Relaxed structures: Pbcn W2C(010) on Pbcn Mo2C(010)

1 cell of W2C(010) on 1 of Mo2C(010), with [100] along [100]; the film is strained by +0.3% and +0.2% in the plane and −0.2% along its normal. The learned potential PET-MAD placed the film on the substrate, for up to three pairs of terminations. DFT then relaxed up to 6 Å on each side of the interface, with the rest of the substrate held and the rest of the film rigid, and the same atoms of each slab alone.

The slab of Pbcn Mo2C(010) alone (8 C and 16 Mo atoms), relaxed in r2SCAN+rVV10:
24
Lattice="4.7209 0 0 0 5.2073 0 0 0 24" pbc="T T F"
C 2.359 1.304 6.667
Mo 3.339 3.021 6.889
Mo 1.391 4.79 6.89
C 0.002 3.905 8.197
Mo 3.511 0.409 8.261
Mo 1.208 2.192 8.262
C 4.72 1.301 9.743
Mo 3.523 3.012 9.715
Mo 1.195 4.797 9.718
Mo 3.566 0.409 11.261
Mo 1.155 2.193 11.261
C 2.361 3.904 11.254
C 2.361 1.301 12.745
Mo 3.559 3.018 12.744
Mo 1.162 4.791 12.744
Mo 3.508 0.403 14.307
Mo 1.214 2.199 14.307
C 0 3.905 14.264
Mo 3.483 2.99 15.701
Mo 1.238 4.819 15.701
C 0.001 1.301 15.881
Mo 3.28 0.443 17.184
Mo 1.443 2.159 17.184
C 2.361 3.905 17.352

The slab of Pbcn Mo2C(010) alone (8 C and 16 Mo atoms), relaxed in r2SCAN+rVV10:
24
Lattice="4.7209 0 0 0 5.2073 0 0 0 24" pbc="T T F"
C 2.359 3.9 6.636
Mo 3.609 0.239 6.969
Mo 1.107 2.352 6.971
C 2.36 1.297 8.167
Mo 3.623 3.008 8.183
Mo 1.098 4.793 8.183
Mo 3.509 0.425 9.759
Mo 1.21 2.175 9.758
C 0 3.903 9.768
C 0 1.301 11.227
Mo 3.513 3.016 11.225
Mo 1.206 4.793 11.228
Mo 3.559 0.428 12.762
Mo 1.16 2.173 12.762
C 2.36 3.904 12.775
Mo 3.607 3.046 14.221
Mo 1.113 4.764 14.221
C 2.36 1.301 14.265
Mo 3.449 0.401 15.833
Mo 1.271 2.201 15.834
C 0 3.905 15.842
Mo 3.456 2.859 17.029
Mo 1.265 4.95 17.028
C 4.72 1.301 17.315
